Relaxed surfaces of MoWO6 (P21)

Miller indices refer to the conventional cell with roughly a = 7.3 Å, b = 7.5 Å, c = 7.8 Å, beta = 91.1°. A slab's termination, or an adsorbate's site, needn't be the most stable one. Unless it was free, the lattice is the bulk crystal's, which may come from another functional.

A (100) slab (8 Mo, 48 O and 8 W atoms), relaxed in r2SCAN with the first 28 atoms held:
64
Lattice="7.7316 0 0 0 7.5089 0 0 0 29.4821" pbc="T T F"
O 1.841 0.13 12.639
O 7.337 1.819 12.621
O 1.767 3.467 12.623
O 3.604 5.57 12.639
Mo 7.31 3.566 12.752
W 3.483 3.555 12.925
W 4.005 7.309 12.87
Mo 0.178 7.321 13.042
O 3.884 1.815 13.155
O 5.648 3.885 13.156
O 0.151 5.574 13.174
O 5.721 7.221 13.172
O 0.143 3.462 14.727
O 3.441 3.98 14.738
O 3.465 7.275 14.73
O 0.132 0.29 14.755
O 7.391 5.685 16.231
O 5.592 0.317 16.324
O 5.656 3.595 16.314
O 3.406 1.937 16.377
Mo 0.086 3.995 16.424
W 3.405 0.152 16.55
W 3.961 3.907 16.602
Mo 7.281 0.241 16.728
O 1.775 4.071 16.828
O 3.961 5.691 16.775
O 1.71 7.35 16.838
O 7.707 1.93 16.921
O 0.116 3.506 7.202
O 3.556 7.306 7.264
O 5.692 3.74 8.834
Mo 0.159 3.883 8.827
O 7.68 5.7 8.75
W 3.511 0.007 8.947
O 5.703 0.001 8.91
O 3.693 1.935 8.871
O 1.923 3.786 9.167
O 3.766 5.559 9.25
O 1.742 7.486 9.246
O 7.643 1.816 9.283
W 4.005 3.73 9.339
Mo 7.387 0.057 9.396
O 7.392 3.983 11.027
O 3.994 0.167 11.069
O 4.155 3.477 11.073
O 7.288 7.193 11.081
O 4.046 0.277 18.405
O 3.858 3.577 18.409
O 7.173 4.06 18.385
O 7.264 7.28 18.439
W 3.88 0.018 20.138
Mo 7.261 3.691 20.07
O 7.504 1.929 20.191
O 1.612 3.76 20.233
O 3.629 5.7 20.218
O 1.796 7.48 20.302
W 3.384 3.74 20.523
O 5.576 3.757 20.55
O 3.573 1.813 20.606
Mo 0.034 7.376 20.647
O 7.558 5.558 20.713
O 5.564 7.507 20.654
O 3.437 3.956 22.205
O 7.727 0.235 22.274

A (10-1) slab (8 Mo, 48 O and 8 W atoms), relaxed in r2SCAN with the first 24 atoms held:
64
Lattice="7.5089 0 0 0 10.585 0 0 0 25.664" pbc="T T F"
O 3.988 1.174 11.32
O 7.284 1.185 11.298
O 4.047 6.489 11.277
O 7.219 6.5 11.304
O 3.624 3.795 11.695
O 0.288 3.859 11.655
O 0.159 9.082 11.705
O 3.438 9.122 11.653
Mo 3.514 7.627 12.536
W 0.2 2.416 12.631
O 1.939 1.967 12.744
O 1.824 7.187 12.694
O 5.693 2.527 12.92
W 3.954 2.078 13.033
O 5.578 7.893 12.97
Mo 7.268 7.453 13.128
O 4.042 0.635 14.009
O 7.379 0.699 13.969
O 3.914 5.997 13.959
O 7.192 5.957 14.011
O 0.234 3.32 14.343
O 3.529 3.309 14.366
O 0.293 8.591 14.387
O 3.464 8.58 14.36
O 4.796 8.825 6.433
O 2.134 9.662 6.459
O 1.634 2.049 7.143
W 3.569 9.546 7.37
O 4.051 0.523 8.407
O 7.174 6.262 8.581
O 7.292 0.904 8.721
Mo 1.158 2.039 8.737
O 0.307 3.601 9.044
O 0.443 8.834 9.038
O 3.366 8.781 9.076
O 2.925 3.166 9.268
O 5.305 4.717 9.721
O 1.892 0.403 9.94
Mo 0.09 5.393 9.928
O 1.935 5.538 9.909
W 3.909 10.365 10.141
Mo 3.619 4.549 10.168
O 5.639 9.938 10.196
W 0.139 10.032 10.208
W 0.155 4.714 15.523
W 3.893 5.047 15.456
O 1.885 5.141 15.468
Mo 7.374 10.531 15.496
O 5.646 4.091 15.724
Mo 3.844 9.686 15.736
O 5.689 9.541 15.755
O 1.551 10.362 15.943
O 6.679 1.328 16.396
O 4.062 0.893 16.62
O 4.197 6.245 16.626
O 7.12 6.299 16.588
Mo 4.912 2.455 16.927
O 3.537 3.591 16.943
O 3.419 8.818 17.083
O 0.297 3.971 17.257
W 7.324 5.533 18.294
O 5.388 2.445 18.521
O 5.889 5.417 19.205
O 1.042 6.254 19.231

A (100) slab (8 Mo, 48 O and 8 W atoms), relaxed in r2SCAN with the first 28 atoms held:
64
Lattice="7.7316 0 0 0 7.5089 0 0 0 27.9782" pbc="T T F"
O 1.841 0.13 11.135
O 1.767 3.467 11.119
O 3.604 5.57 11.135
Mo 7.31 3.566 11.248
W 3.483 3.555 11.421
W 4.005 7.309 11.366
Mo 0.178 7.321 11.538
O 3.884 1.815 11.651
O 5.648 3.885 11.652
O 0.151 5.574 11.67
O 5.721 7.221 11.668
O 0.143 3.462 13.223
O 3.441 3.98 13.234
O 3.465 7.275 13.226
O 0.132 0.29 13.251
O 7.391 5.685 14.727
O 5.592 0.317 14.82
O 5.656 3.595 14.81
O 3.406 1.937 14.873
Mo 0.086 3.995 14.92
W 3.405 0.152 15.046
W 3.961 3.907 15.098
Mo 7.281 0.241 15.224
O 1.775 4.071 15.324
O 3.961 5.691 15.271
O 1.71 7.35 15.334
O 7.707 1.93 15.417
O 3.926 0.225 16.909
O 7.665 5.602 7.013
O 3.74 1.911 7.134
O 5.626 0.033 7.173
O 7.662 1.942 7.217
O 1.92 0.026 7.364
O 5.624 3.779 7.37
O 3.765 5.644 7.373
W 3.803 0.02 7.628
Mo 7.619 3.807 7.601
Mo 7.638 7.497 7.583
W 3.786 3.717 7.718
O 1.901 3.787 7.689
O 7.519 7.307 9.262
O 3.969 0.164 9.385
O 7.347 3.986 9.382
O 3.97 3.547 9.47
O 7.335 1.815 11.031
O 3.88 3.558 16.843
O 7.243 4.075 16.838
O 7.236 7.235 16.877
O 1.662 0.2 18.544
O 1.58 3.486 18.532
O 3.476 5.601 18.544
Mo 7.196 3.719 18.587
O 7.218 1.928 18.761
O 3.834 1.855 18.892
W 3.308 3.696 18.923
O 5.519 3.959 18.909
W 3.925 7.418 18.956
Mo 0.023 0.126 19.14
O 0.177 5.577 19.08
O 5.716 7.241 19.109
O 7.694 4.776 20.206
O 3.298 3.874 20.617
O 3.414 7.349 20.587
O 0.214 0.184 20.789

A (010) slab (8 Mo, 48 O and 8 W atoms), relaxed in r2SCAN with the first 28 atoms held:
64
Lattice="7.7316 0 0 -0.1217 7.3574 0 0 0 29.8691" pbc="T T F"
O 5.713 3.427 12.738
O 0.253 1.858 12.765
Mo 7.402 3.831 12.814
O 4.047 5.516 12.83
W 3.527 3.653 12.902
O 1.841 7.099 12.925
Mo 0.299 0.145 13.243
O 1.832 3.941 13.214
O 5.843 0.275 13.342
O 3.586 1.832 13.289
O 7.346 5.527 13.348
W 4.005 7.33 13.255
O 7.513 3.334 14.879
O 4.083 3.877 14.873
O 0.273 0.276 14.99
O 3.604 7.1 14.994
O 1.897 3.931 16.493
O 7.357 5.5 16.519
O 3.563 1.841 16.584
Mo 0.208 3.526 16.569
O 5.769 0.259 16.679
W 4.083 3.704 16.657
W 3.605 0.027 17.009
O 5.778 3.417 16.968
O 4.024 5.525 17.043
Mo 7.31 7.212 16.997
O 0.264 1.83 17.102
O 1.767 7.083 17.097
O 7.528 3.632 7.116
O 3.497 6.948 7.715
Mo 0.118 3.728 8.742
O 1.934 3.847 8.725
O 3.71 1.994 8.862
O 7.6 5.708 8.891
O 5.602 3.861 9.078
O 5.74 0.174 9.205
O 7.654 1.968 9.236
W 3.519 0.172 9.332
W 3.866 3.806 9.37
Mo 7.434 0.01 9.578
O 1.731 0.223 9.556
O 3.609 5.545 9.724
O 3.594 3.295 11.087
O 0.067 4.008 11.119
O 3.981 0.265 11.287
O 7.249 7.088 11.274
O 3.558 3.461 18.574
O 0.084 4.01 18.612
O 4.167 0.417 18.748
O 7.348 7.095 18.736
O 3.356 5.594 20.073
O 5.653 3.55 20.184
Mo 7.373 3.742 20.259
W 3.383 3.606 20.525
W 3.744 7.305 20.481
O 7.505 1.774 20.667
O 1.606 3.563 20.802
O 3.612 1.757 20.893
O 7.437 5.407 20.985
O 1.738 7.305 20.985
O 5.356 7.157 21.131
Mo 0.066 0.029 21.163
O 3.975 4.156 22.044
O 7.645 0.121 22.812

A (001) slab (8 Mo, 48 O and 8 W atoms), relaxed in r2SCAN with the first 28 atoms held:
64
Lattice="7.5089 0 0 0 7.3584 0 0 0 30.2784" pbc="T T F"
W 3.954 0.16 12.936
W 7.356 3.892 12.918
O 5.572 4.065 12.916
O 0.234 5.713 12.948
O 3.529 5.704 12.924
O 1.939 0.447 13.052
O 5.693 7.295 13.341
O 3.988 2.028 13.446
W 0.2 0.224 13.457
O 7.284 2.038 13.469
O 1.818 3.677 13.478
W 3.602 3.85 13.475
O 7.192 4.154 15.101
O 3.624 7.323 15.104
O 3.914 4.165 15.165
O 0.288 7.308 15.178
Mo 3.942 0.396 16.76
O 5.69 0.528 16.784
O 0.293 2.081 16.767
O 3.464 2.109 16.778
Mo 7.268 3.778 16.796
O 1.824 4.277 16.898
O 5.578 3.593 17.225
Mo 3.514 4.092 17.328
O 7.219 5.761 17.346
O 1.935 7.342 17.34
Mo 0.188 0.116 17.364
O 4.047 5.789 17.357
O 7.248 4.028 7.24
O 3.624 7.26 7.288
Mo 3.955 0.235 8.889
O 5.737 0.251 8.929
O 0.129 1.914 8.9
O 3.665 2.067 8.924
Mo 7.293 3.741 8.881
O 1.857 3.982 9.055
O 5.559 3.679 9.313
O 7.392 5.71 9.396
O 1.923 0.067 9.47
O 3.909 5.633 9.461
Mo 0.166 0.119 9.634
Mo 3.53 3.877 9.619
O 4.047 0.418 11.213
O 0.132 3.598 11.222
O 7.376 0.418 11.298
O 3.407 3.573 11.303
O 4.051 0.599 18.948
O 7.401 0.522 19.025
O 0.154 3.678 18.957
O 3.454 3.733 19.023
W 3.922 0.347 20.647
W 7.415 3.921 20.645
O 5.61 3.983 20.849
O 3.715 5.852 20.822
O 0.039 5.776 20.87
O 1.964 0.346 20.959
O 5.655 0.245 21.193
O 3.786 2.1 21.302
O 7.475 2.177 21.328
O 1.79 3.966 21.275
W 0.162 0.271 21.377
W 3.629 4.006 21.366
O 0.231 0.062 23.047
O 3.869 4.231 23.019
